Relaxed structures from a DFT study of these cases:
- Cu in place of one Rh atom in the top plane of the stepped Rh(211) surface
- Cu in place of one Rh atom 0.7 Å below the stepped Rh(211) surface
- Cu in place of one Rh atom 2.2 Å below the stepped Rh(211) surface
- Cu in place of one Rh atom 4.5 Å below the stepped Rh(211) surface

They can include metastable forms, forms that only their symmetry keeps from distorting, and reference structures, such as a clean host or a free molecule. Many lattices were held, and may come from another functional. Learned potentials proposed many of the starting structures, and made any amorphous part.

A slab (1 Cu and 55 Rh atoms), relaxed in rev-vdW-DF2 with the first 16 atoms held:
56
Lattice="8.5123 0 0 -1.7025 8.3403 0 0 0 23.6" pbc="T T F"
Rh 4.256 1.738 5.5
Rh 5.959 3.823 5.5
Rh -0.851 5.908 5.5
Rh 0.851 7.993 5.5
Rh 6.81 1.39 6.277
Rh 0 3.475 6.277
Rh 1.702 5.56 6.277
Rh 3.405 7.645 6.277
Rh 0.851 1.042 7.054
Rh 2.554 3.128 7.054
Rh 4.256 5.213 7.054
Rh 5.959 7.298 7.054
Rh 3.405 0.695 7.831
Rh 5.107 2.78 7.831
Rh 6.81 4.865 7.831
Rh 0 6.95 7.831
Rh 5.979 0.334 8.577
Rh 7.679 2.416 8.577
Rh 0.868 4.504 8.584
Rh 2.571 6.589 8.584
Rh 1.715 2.075 9.376
Rh 3.415 4.162 9.377
Rh 5.12 6.245 9.376
Rh -1.692 8.332 9.38
Rh 4.266 1.73 10.139
Rh 5.968 3.814 10.139
Rh -0.845 5.9 10.14
Rh 0.86 7.989 10.14
Rh 6.813 1.388 10.91
Rh 0.005 3.471 10.898
Rh 1.7 5.562 10.911
Rh 3.41 7.641 10.898
Rh 0.85 1.044 11.698
Rh 2.552 3.13 11.694
Rh 4.253 5.213 11.694
Rh 5.957 7.298 11.698
Rh 3.4 0.705 12.448
Rh 6.799 4.868 12.448
Rh -0.009 6.958 12.446
Rh 5.102 2.784 12.457
Rh 5.979 0.334 13.221
Rh 7.679 2.415 13.221
Rh 0.856 4.504 13.213
Rh 2.568 6.601 13.213
Rh 1.709 2.081 14.047
Rh 5.113 6.249 14.047
Rh -1.689 8.329 14.045
Rh 3.421 4.157 14.067
Rh 4.249 1.736 14.729
Rh 5.959 3.83 14.729
Rh -0.857 5.904 14.735
Rh 0.854 7.999 14.735
Cu 6.767 1.425 15.435
Rh -0.014 3.522 15.446
Rh 1.66 5.595 15.441
Rh 3.356 7.65 15.446

A slab (1 Cu and 55 Rh atoms), relaxed in rev-vdW-DF2 with the first 16 atoms held:
56
Lattice="8.5123 0 0 -1.7025 8.3403 0 0 0 23.6" pbc="T T F"
Rh 4.256 1.738 5.5
Rh 5.959 3.823 5.5
Rh -0.851 5.908 5.5
Rh 0.851 7.993 5.5
Rh 6.81 1.39 6.277
Rh 0 3.475 6.277
Rh 1.702 5.56 6.277
Rh 3.405 7.645 6.277
Rh 0.851 1.042 7.054
Rh 2.554 3.128 7.054
Rh 4.256 5.213 7.054
Rh 5.959 7.298 7.054
Rh 3.405 0.695 7.831
Rh 5.107 2.78 7.831
Rh 6.81 4.865 7.831
Rh 0 6.95 7.831
Rh 5.975 0.334 8.581
Rh 7.682 2.417 8.574
Rh 0.869 4.503 8.58
Rh 2.573 6.586 8.574
Rh 1.713 2.075 9.378
Rh 3.417 4.162 9.377
Rh 5.117 6.248 9.376
Rh -1.693 8.332 9.376
Rh 4.263 1.732 10.145
Rh 5.968 3.818 10.133
Rh -0.849 5.906 10.148
Rh 0.857 7.984 10.133
Rh 6.813 1.387 10.899
Rh 0.001 3.475 10.902
Rh 1.703 5.559 10.902
Rh 3.409 7.642 10.899
Rh 0.854 1.039 11.695
Rh 2.553 3.128 11.699
Rh 4.26 5.211 11.695
Rh 5.959 7.298 11.701
Rh 6.796 4.87 12.447
Rh -0.007 6.963 12.447
Rh 3.409 0.702 12.458
Rh 5.101 2.775 12.458
Rh 5.957 0.348 13.204
Rh 7.68 2.413 13.215
Rh 0.859 4.511 13.218
Rh 2.577 6.588 13.215
Rh 1.705 2.078 14.034
Rh 3.413 4.169 14.034
Rh 5.117 6.246 14.07
Rh -1.691 8.333 14.07
Rh 5.968 3.82 14.723
Rh -0.848 5.905 14.739
Rh 0.856 7.984 14.723
Cu 4.212 1.774 14.796
Rh 6.729 1.405 15.432
Rh 3.374 7.722 15.432
Rh -0.039 3.499 15.452
Rh 1.672 5.594 15.452

A slab (1 Cu and 55 Rh atoms), relaxed in rev-vdW-DF2 with the first 16 atoms held:
56
Lattice="8.5123 0 0 -1.7025 8.3403 0 0 0 23.6" pbc="T T F"
Rh 4.256 1.738 5.5
Rh 5.959 3.823 5.5
Rh -0.851 5.908 5.5
Rh 0.851 7.993 5.5
Rh 6.81 1.39 6.277
Rh 0 3.475 6.277
Rh 1.702 5.56 6.277
Rh 3.405 7.645 6.277
Rh 0.851 1.042 7.054
Rh 2.554 3.128 7.054
Rh 4.256 5.213 7.054
Rh 5.959 7.298 7.054
Rh 3.405 0.695 7.831
Rh 5.107 2.78 7.831
Rh 6.81 4.865 7.831
Rh 0 6.95 7.831
Rh 5.978 0.331 8.58
Rh 7.677 2.418 8.578
Rh 0.866 4.506 8.577
Rh 2.571 6.59 8.578
Rh 1.714 2.077 9.379
Rh 3.415 4.161 9.379
Rh 5.119 6.25 9.378
Rh -1.695 8.33 9.378
Rh 4.27 1.726 10.146
Rh 5.966 3.818 10.139
Rh -0.844 5.901 10.142
Rh 0.857 7.987 10.139
Rh 6.826 1.395 10.9
Rh 0.005 3.476 10.901
Rh 1.702 5.555 10.901
Rh 3.403 7.629 10.9
Rh 0.845 1.042 11.694
Rh 2.556 3.125 11.701
Rh 4.256 5.219 11.694
Rh 5.957 7.299 11.704
Rh 3.401 0.698 12.448
Rh 5.104 2.783 12.448
Rh 6.799 4.876 12.443
Rh -0.013 6.959 12.443
Cu 5.978 0.332 13.162
Rh 7.673 2.427 13.213
Rh 0.865 4.507 13.219
Rh 2.562 6.592 13.213
Rh 0.004 0.004 14.065
Rh 1.72 2.077 14.069
Rh 3.416 4.155 14.069
Rh 5.104 6.251 14.065
Rh 4.285 1.714 14.707
Rh 5.957 3.83 14.723
Rh -0.856 5.912 14.727
Rh 0.843 7.992 14.723
Rh 6.78 1.406 15.404
Rh -0.037 3.497 15.447
Rh 1.674 5.593 15.447
Rh 3.383 7.672 15.404

A slab (1 Cu and 55 Rh atoms), relaxed in rev-vdW-DF2 with the first 16 atoms held:
56
Lattice="8.5123 0 0 -1.7025 8.3403 0 0 0 23.6" pbc="T T F"
Rh 4.256 1.738 5.5
Rh 5.959 3.823 5.5
Rh -0.851 5.908 5.5
Rh 0.851 7.993 5.5
Rh 6.81 1.39 6.277
Rh 0 3.475 6.277
Rh 1.702 5.56 6.277
Rh 3.405 7.645 6.277
Rh 0.851 1.042 7.054
Rh 2.554 3.128 7.054
Rh 4.256 5.213 7.054
Rh 5.959 7.298 7.054
Rh 3.405 0.695 7.831
Rh 5.107 2.78 7.831
Rh 6.81 4.865 7.831
Rh 0 6.95 7.831
Rh 5.985 0.333 8.584
Rh 7.681 2.41 8.584
Rh 0.868 4.501 8.575
Rh 2.573 6.589 8.575
Rh 1.711 2.076 9.379
Rh 3.418 4.159 9.377
Rh 5.118 6.248 9.379
Rh -1.696 8.335 9.378
Rh 4.272 1.728 10.14
Rh 5.972 3.809 10.14
Rh -0.846 5.904 10.136
Rh 0.856 7.988 10.136
Cu 6.815 1.386 10.897
Rh 0.012 3.485 10.898
Rh 1.706 5.557 10.901
Rh 3.398 7.632 10.898
Rh 0.845 1.049 11.691
Rh 2.556 3.127 11.694
Rh 4.257 5.211 11.694
Rh 5.951 7.303 11.691
Rh 3.397 0.705 12.439
Rh 5.103 2.784 12.444
Rh 6.798 4.871 12.439
Rh -0.012 6.96 12.439
Rh 5.967 0.35 13.202
Rh 7.66 2.423 13.202
Rh 0.866 4.507 13.209
Rh 2.567 6.591 13.209
Rh 3.416 4.161 14.049
Rh -1.696 8.335 14.047
Rh 1.714 2.073 14.052
Rh 5.121 6.247 14.052
Rh 4.255 1.739 14.736
Rh 5.957 3.823 14.736
Rh -0.846 5.906 14.724
Rh 0.853 7.988 14.724
Rh 6.771 1.422 15.438
Rh -0.036 3.501 15.432
Rh 1.675 5.583 15.447
Rh 3.373 7.675 15.432
